Relaxed structures from a DFT study of O at the Σ3 (112)[1-10] symmetric tilt grain boundary in fcc Al

They can include metastable forms and reference structures, such as a clean host or a free molecule. Learned potentials proposed many of the starting structures, and made any amorphous part.

A slab (Al128O), relaxed in r2SCAN with the first 16 atoms held:
129
Lattice="5.6493 6.9189 0 -5.6493 6.9189 0 0 0 38.37" pbc="T T F"
Al -4.946 6.521 17.915
Al -2.121 6.521 17.915
Al 0.703 6.521 17.915
Al 3.528 6.521 17.915
Al -0.709 1.93 18.584
Al -3.533 8.849 18.584
Al -0.709 8.849 18.584
Al 2.116 8.849 18.584
Al -3.533 4.887 19.699
Al -0.709 4.887 19.699
Al 2.116 4.887 19.699
Al -0.709 11.806 19.699
Al -2.121 2.717 20.74
Al 0.703 2.718 20.74
Al -2.121 9.636 20.74
Al 0.703 9.636 20.74
O 0.738 3.789 6.207
Al 0.729 1.942 6.361
Al -2.068 8.816 6.482
Al 0.737 8.844 6.46
Al 3.542 8.809 6.467
Al -0.725 4.246 7.2
Al 2.196 4.246 7.205
Al -0.677 11.123 7.219
Al 2.148 11.125 7.215
Al -4.918 6.521 7.906
Al -2.086 6.503 7.956
Al 3.554 6.508 7.957
Al 0.734 6.548 8.052
Al -0.676 1.935 8.868
Al -3.506 8.854 8.872
Al -0.676 8.858 8.892
Al 2.149 8.855 8.889
Al -2.1 4.244 9.708
Al 0.731 4.241 9.692
Al -2.084 11.163 9.706
Al 0.734 11.171 9.691
Al -3.515 6.563 10.456
Al -0.691 6.562 10.488
Al 2.144 6.562 10.486
Al 4.975 6.564 10.455
Al 0.723 1.937 11.303
Al -2.107 8.853 11.299
Al 0.727 8.868 11.319
Al 3.558 8.859 11.298
Al -0.691 4.254 12.122
Al 2.127 4.254 12.121
Al -0.695 11.175 12.121
Al 2.133 11.175 12.118
Al -4.935 6.554 12.926
Al -2.112 6.555 12.935
Al 0.716 6.558 12.94
Al 3.541 6.554 12.934
Al -0.698 1.937 13.738
Al -3.525 8.855 13.742
Al -0.699 8.855 13.746
Al 2.129 8.855 13.747
Al -2.113 4.24 14.562
Al 0.709 4.24 14.564
Al -2.115 11.159 14.563
Al 0.711 11.16 14.565
Al -3.528 6.543 15.402
Al -0.703 6.542 15.408
Al 2.12 6.545 15.406
Al 4.946 6.544 15.402
Al 0.706 1.927 16.17
Al -2.117 8.845 16.175
Al 0.706 8.845 16.172
Al 3.531 8.848 16.173
Al -0.703 4.226 16.991
Al 2.123 4.226 16.991
Al -0.703 11.143 16.989
Al 2.122 11.145 16.991
Al -3.532 7.296 21.243
Al -0.708 7.294 21.235
Al 2.117 7.294 21.239
Al 4.943 7.296 21.244
Al -2.122 5.057 22.185
Al 0.701 5.058 22.187
Al 3.526 5.057 22.186
Al 0.701 11.975 22.186
Al -0.708 2.737 23.097
Al 2.115 2.737 23.097
Al -0.709 9.656 23.096
Al 2.117 9.658 23.096
Al -4.943 7.349 23.782
Al -2.119 7.35 23.78
Al 3.531 7.349 23.78
Al 0.706 7.35 23.779
Al -3.529 5.063 24.639
Al -0.704 5.063 24.639
Al 2.121 5.064 24.639
Al -0.703 11.982 24.639
Al -2.116 2.755 25.508
Al 0.709 2.755 25.508
Al -2.117 9.673 25.508
Al 0.708 9.673 25.508
Al -3.526 7.372 26.262
Al -0.701 7.373 26.262
Al 2.124 7.373 26.261
Al 4.949 7.372 26.262
Al -2.106 5.059 27.091
Al 0.718 5.061 27.09
Al 3.545 5.061 27.091
Al 0.719 11.979 27.091
Al -0.693 2.76 27.956
Al 2.132 2.76 27.955
Al -0.693 9.678 27.957
Al 2.131 9.68 27.958
Al -4.924 7.369 28.697
Al -2.1 7.37 28.697
Al 0.724 7.37 28.695
Al 3.55 7.371 28.696
Al -3.508 5.059 29.51
Al -0.684 5.06 29.508
Al 2.142 5.059 29.509
Al -0.683 11.978 29.51
Al -2.104 2.742 30.478
Al 0.721 2.741 30.474
Al -2.104 9.66 30.477
Al 0.72 9.661 30.479
Al -3.51 7.354 31.152
Al -0.686 7.354 31.151
Al 2.139 7.355 31.15
Al 4.964 7.355 31.153
Al -2.098 5.096 31.946
Al 0.728 5.098 31.944
Al 3.553 5.098 31.946
Al 0.727 12.017 31.948

A slab (Al128O), relaxed in r2SCAN with the first 16 atoms held:
129
Lattice="5.6493 6.9189 0 -5.6493 6.9189 0 0 0 38.37" pbc="T T F"
Al -4.946 6.521 17.915
Al -2.121 6.521 17.915
Al 0.703 6.521 17.915
Al 3.528 6.521 17.915
Al -0.709 1.93 18.584
Al -3.533 8.849 18.584
Al -0.709 8.849 18.584
Al 2.116 8.849 18.584
Al -3.533 4.887 19.699
Al -0.709 4.887 19.699
Al 2.116 4.887 19.699
Al -0.709 11.806 19.699
Al -2.121 2.717 20.74
Al 0.703 2.718 20.74
Al -2.121 9.636 20.74
Al 0.703 9.636 20.74
O 2.126 2.779 5.958
Al 0.743 8.888 6.43
Al 3.531 8.88 6.425
Al 0.579 1.927 6.455
Al -1.965 8.869 6.471
Al 2.136 4.208 7.178
Al 2.136 11.146 7.244
Al -0.743 4.246 7.275
Al -0.635 11.164 7.275
Al 0.734 6.51 7.912
Al 3.543 6.512 7.915
Al -4.914 6.567 7.895
Al -2.11 6.568 7.895
Al -0.696 1.93 8.906
Al 2.142 8.837 8.877
Al -0.67 8.854 8.909
Al -3.509 8.826 8.983
Al -2.101 4.235 9.707
Al 0.732 4.222 9.685
Al -2.1 11.143 9.682
Al 0.736 11.155 9.709
Al 2.137 6.53 10.439
Al 4.965 6.537 10.444
Al -3.506 6.532 10.453
Al -0.686 6.538 10.45
Al 0.713 1.923 11.328
Al -2.09 8.842 11.33
Al 0.733 8.839 11.304
Al 3.544 8.835 11.302
Al -0.693 4.241 12.122
Al 2.131 4.244 12.114
Al -0.694 11.162 12.124
Al 2.132 11.154 12.135
Al -4.938 6.542 12.927
Al -2.106 6.546 12.929
Al 0.718 6.547 12.926
Al 3.538 6.543 12.925
Al -0.701 1.929 13.751
Al -3.523 8.848 13.75
Al -0.694 8.847 13.755
Al 2.127 8.844 13.752
Al -2.11 4.235 14.569
Al 0.71 4.236 14.563
Al -2.116 11.155 14.563
Al 0.708 11.154 14.569
Al -3.528 6.537 15.4
Al -0.702 6.539 15.405
Al 2.119 6.538 15.405
Al 4.944 6.54 15.402
Al 0.706 1.923 16.174
Al -2.118 8.841 16.174
Al 0.707 8.842 16.175
Al 3.529 8.844 16.175
Al -0.701 4.224 16.991
Al 2.121 4.221 16.989
Al -0.706 11.143 16.991
Al 2.122 11.145 16.994
Al -3.532 7.295 21.239
Al -0.706 7.295 21.246
Al 2.118 7.294 21.246
Al 4.943 7.295 21.244
Al -2.123 5.054 22.188
Al 0.704 5.055 22.19
Al 3.528 5.056 22.189
Al 0.703 11.974 22.19
Al -0.707 2.734 23.098
Al 2.117 2.734 23.097
Al -0.709 9.654 23.097
Al 2.116 9.654 23.097
Al -4.942 7.348 23.784
Al -2.119 7.348 23.784
Al 0.707 7.348 23.784
Al 3.531 7.347 23.784
Al -3.528 5.061 24.642
Al -0.703 5.061 24.641
Al 2.122 5.061 24.642
Al -0.704 11.98 24.642
Al -2.115 2.752 25.509
Al 0.711 2.753 25.509
Al -2.115 9.671 25.509
Al 0.709 9.669 25.509
Al -3.523 7.37 26.264
Al -0.699 7.369 26.264
Al 2.126 7.37 26.264
Al 4.95 7.37 26.263
Al -2.103 5.057 27.093
Al 0.721 5.057 27.093
Al 3.546 5.058 27.092
Al 0.721 11.976 27.091
Al -0.691 2.757 27.957
Al 2.133 2.758 27.956
Al -0.691 9.676 27.958
Al 2.133 9.675 27.958
Al -4.923 7.366 28.697
Al -2.098 7.366 28.697
Al 0.726 7.367 28.697
Al 3.551 7.368 28.698
Al -3.507 5.055 29.51
Al -0.681 5.056 29.51
Al 2.143 5.057 29.51
Al -0.681 11.975 29.511
Al -2.102 2.739 30.479
Al 0.721 2.738 30.477
Al -2.101 9.658 30.477
Al 0.723 9.656 30.48
Al -3.508 7.35 31.152
Al -0.682 7.351 31.152
Al 2.142 7.351 31.152
Al 4.965 7.351 31.153
Al -2.093 5.094 31.945
Al 0.732 5.095 31.947
Al 3.555 5.096 31.948
Al 0.73 12.012 31.947

A slab (Al128O), relaxed in r2SCAN with the first 16 atoms held:
129
Lattice="5.6493 6.9189 0 -5.6493 6.9189 0 0 0 38.37" pbc="T T F"
Al -4.946 6.521 17.915
Al -2.121 6.521 17.915
Al 0.703 6.521 17.915
Al 3.528 6.521 17.915
Al -0.709 1.93 18.584
Al -3.533 8.849 18.584
Al -0.709 8.849 18.584
Al 2.116 8.849 18.584
Al -3.533 4.887 19.699
Al -0.709 4.887 19.699
Al 2.116 4.887 19.699
Al -0.709 11.806 19.699
Al -2.121 2.717 20.74
Al 0.703 2.718 20.74
Al -2.121 9.636 20.74
Al 0.703 9.636 20.74
Al 0.71 1.968 6.447
Al 0.739 8.994 6.42
Al 3.551 8.994 6.419
Al -2.073 8.894 6.452
O 2.147 5.924 6.991
Al 2.142 4.139 7.233
Al -0.714 4.216 7.304
Al -0.643 11.137 7.305
Al 2.142 11.199 7.27
Al -4.917 6.554 7.939
Al -2.094 6.555 7.937
Al 0.682 6.589 7.872
Al 3.609 6.591 7.871
Al -0.689 1.94 8.892
Al -3.504 8.849 8.899
Al -0.67 8.857 8.89
Al 2.146 8.865 8.883
Al 0.73 4.25 9.707
Al -2.104 4.262 9.719
Al -2.096 11.17 9.71
Al 0.738 11.18 9.72
Al 2.139 6.57 10.438
Al -3.51 6.579 10.471
Al -0.682 6.565 10.46
Al 4.961 6.566 10.459
Al 0.725 1.948 11.309
Al -2.099 8.87 11.312
Al 0.724 8.866 11.31
Al 3.544 8.861 11.309
Al -0.695 4.261 12.133
Al 2.129 4.261 12.126
Al -0.699 11.181 12.129
Al 2.129 11.182 12.142
Al -4.936 6.561 12.937
Al -2.108 6.561 12.939
Al 0.714 6.56 12.929
Al 3.538 6.561 12.93
Al -0.7 1.938 13.742
Al -3.524 8.856 13.745
Al -0.698 8.857 13.75
Al 2.126 8.856 13.751
Al -2.114 4.241 14.567
Al 0.711 4.243 14.559
Al -2.116 11.16 14.562
Al 0.708 11.159 14.568
Al -3.528 6.545 15.411
Al -0.702 6.543 15.406
Al 2.122 6.54 15.405
Al 4.945 6.544 15.407
Al 0.705 1.928 16.171
Al -2.118 8.846 16.171
Al 0.707 8.846 16.171
Al 3.531 8.847 16.172
Al -0.702 4.225 16.989
Al 2.12 4.225 16.993
Al -0.703 11.144 16.993
Al 2.117 11.144 16.992
Al -3.532 7.295 21.244
Al -0.708 7.294 21.242
Al 2.115 7.293 21.236
Al 4.94 7.294 21.239
Al -2.123 5.055 22.19
Al 0.702 5.055 22.189
Al 3.526 5.055 22.188
Al 0.702 11.973 22.187
Al -0.709 2.735 23.097
Al 2.115 2.734 23.097
Al -0.71 9.654 23.096
Al 2.115 9.655 23.097
Al -4.945 7.348 23.782
Al -2.12 7.348 23.783
Al 0.705 7.348 23.779
Al 3.529 7.348 23.78
Al -3.53 5.059 24.642
Al -0.706 5.06 24.641
Al 2.12 5.061 24.641
Al -0.705 11.979 24.641
Al -2.117 2.751 25.51
Al 0.707 2.751 25.51
Al -2.118 9.669 25.509
Al 0.707 9.67 25.509
Al -3.527 7.368 26.264
Al -0.702 7.368 26.263
Al 2.123 7.369 26.263
Al 4.947 7.369 26.264
Al -2.106 5.055 27.093
Al 0.718 5.055 27.093
Al 3.543 5.056 27.091
Al 0.719 11.975 27.092
Al -0.695 2.756 27.959
Al 2.13 2.755 27.958
Al -0.694 9.675 27.958
Al 2.13 9.674 27.959
Al -4.926 7.365 28.698
Al -2.101 7.364 28.698
Al 0.724 7.365 28.698
Al 3.548 7.365 28.698
Al -3.509 5.054 29.511
Al -0.685 5.054 29.512
Al 2.14 5.053 29.511
Al -0.684 11.973 29.511
Al -2.107 2.736 30.48
Al 0.719 2.735 30.478
Al -2.106 9.654 30.478
Al 0.719 9.654 30.478
Al -3.512 7.348 31.153
Al -0.688 7.348 31.153
Al 2.137 7.348 31.152
Al 4.962 7.349 31.152
Al -2.097 5.091 31.948
Al 0.725 5.089 31.947
Al 3.551 5.09 31.946
Al 0.726 12.01 31.947

A slab (Al128O), relaxed in r2SCAN with the first 16 atoms held:
129
Lattice="5.6493 6.9189 0 -5.6493 6.9189 0 0 0 38.37" pbc="T T F"
Al -4.946 6.521 17.915
Al -2.121 6.521 17.915
Al 0.703 6.521 17.915
Al 3.528 6.521 17.915
Al -0.709 1.93 18.584
Al -3.533 8.849 18.584
Al -0.709 8.849 18.584
Al 2.116 8.849 18.584
Al -3.533 4.887 19.699
Al -0.709 4.887 19.699
Al 2.116 4.887 19.699
Al -0.709 11.806 19.699
Al -2.121 2.717 20.74
Al 0.703 2.718 20.74
Al -2.121 9.636 20.74
Al 0.703 9.636 20.74
Al 0.746 2.215 6.087
Al -2.044 8.914 6.363
Al 0.73 8.888 6.44
Al 3.514 8.929 6.384
Al -0.704 4.286 7.224
Al 2.175 4.289 7.223
Al -0.669 11.158 7.23
Al 2.134 11.158 7.236
O 0.74 1.301 7.764
Al -2.064 6.525 7.949
Al 3.534 6.528 7.954
Al 0.731 6.56 7.957
Al -4.918 6.388 8.063
Al -0.723 1.951 8.832
Al -3.449 8.873 8.83
Al -0.674 8.848 8.872
Al 2.14 8.849 8.874
Al -2.107 4.249 9.702
Al 0.736 4.221 9.67
Al 0.732 11.117 9.736
Al -2.078 11.165 9.699
Al -3.494 6.548 10.475
Al -0.673 6.549 10.461
Al 2.135 6.556 10.458
Al 4.953 6.554 10.472
Al 0.73 1.931 11.263
Al 0.729 8.848 11.315
Al -2.091 8.851 11.297
Al 3.547 8.853 11.3
Al -0.69 4.241 12.114
Al 2.131 4.242 12.117
Al -0.691 11.172 12.138
Al 2.136 11.173 12.129
Al 0.719 6.545 12.932
Al -4.931 6.556 12.928
Al -2.104 6.553 12.931
Al 3.54 6.553 12.94
Al -0.697 1.932 13.736
Al -0.693 8.848 13.747
Al -3.521 8.852 13.731
Al 2.13 8.849 13.75
Al -2.113 4.234 14.568
Al 0.711 4.232 14.561
Al -2.114 11.155 14.56
Al 0.711 11.157 14.566
Al -3.526 6.542 15.396
Al -0.701 6.537 15.405
Al 2.122 6.537 15.402
Al 4.947 6.541 15.399
Al 0.707 1.922 16.165
Al -2.119 8.843 16.17
Al 0.708 8.844 16.174
Al 3.532 8.844 16.173
Al -0.701 4.223 16.989
Al 2.121 4.223 16.987
Al -0.701 11.145 16.988
Al 2.122 11.143 16.993
Al -3.532 7.295 21.237
Al -0.707 7.295 21.246
Al 2.115 7.296 21.244
Al 4.941 7.295 21.24
Al -2.122 5.056 22.188
Al 0.702 5.057 22.191
Al 3.525 5.057 22.188
Al 0.701 11.976 22.188
Al -0.709 2.738 23.098
Al 2.116 2.738 23.097
Al -0.709 9.657 23.098
Al 2.115 9.659 23.096
Al -4.944 7.352 23.78
Al -2.119 7.351 23.781
Al 0.705 7.352 23.783
Al 3.53 7.353 23.783
Al -3.529 5.065 24.64
Al -0.705 5.064 24.641
Al 2.12 5.064 24.643
Al -0.705 11.983 24.641
Al -2.117 2.757 25.509
Al 0.708 2.756 25.511
Al -2.117 9.676 25.51
Al 0.708 9.676 25.509
Al -3.526 7.376 26.264
Al -0.702 7.376 26.262
Al 2.123 7.376 26.265
Al 4.948 7.376 26.264
Al -2.107 5.064 27.093
Al 0.718 5.063 27.093
Al 3.543 5.064 27.093
Al 0.719 11.983 27.091
Al -0.694 2.765 27.958
Al 2.132 2.765 27.959
Al -0.695 9.684 27.959
Al 2.13 9.684 27.958
Al -4.924 7.376 28.698
Al -2.101 7.377 28.698
Al 0.724 7.376 28.698
Al 3.548 7.375 28.698
Al -3.508 5.066 29.511
Al -0.684 5.065 29.511
Al 2.141 5.066 29.511
Al -0.683 11.984 29.51
Al -2.104 2.748 30.478
Al 0.721 2.748 30.477
Al -2.104 9.668 30.48
Al 0.72 9.667 30.479
Al -3.51 7.363 31.155
Al -0.686 7.362 31.153
Al 2.139 7.361 31.154
Al 4.964 7.361 31.152
Al -2.096 5.107 31.948
Al 0.726 5.104 31.947
Al 3.553 5.106 31.946
Al 0.729 12.024 31.946
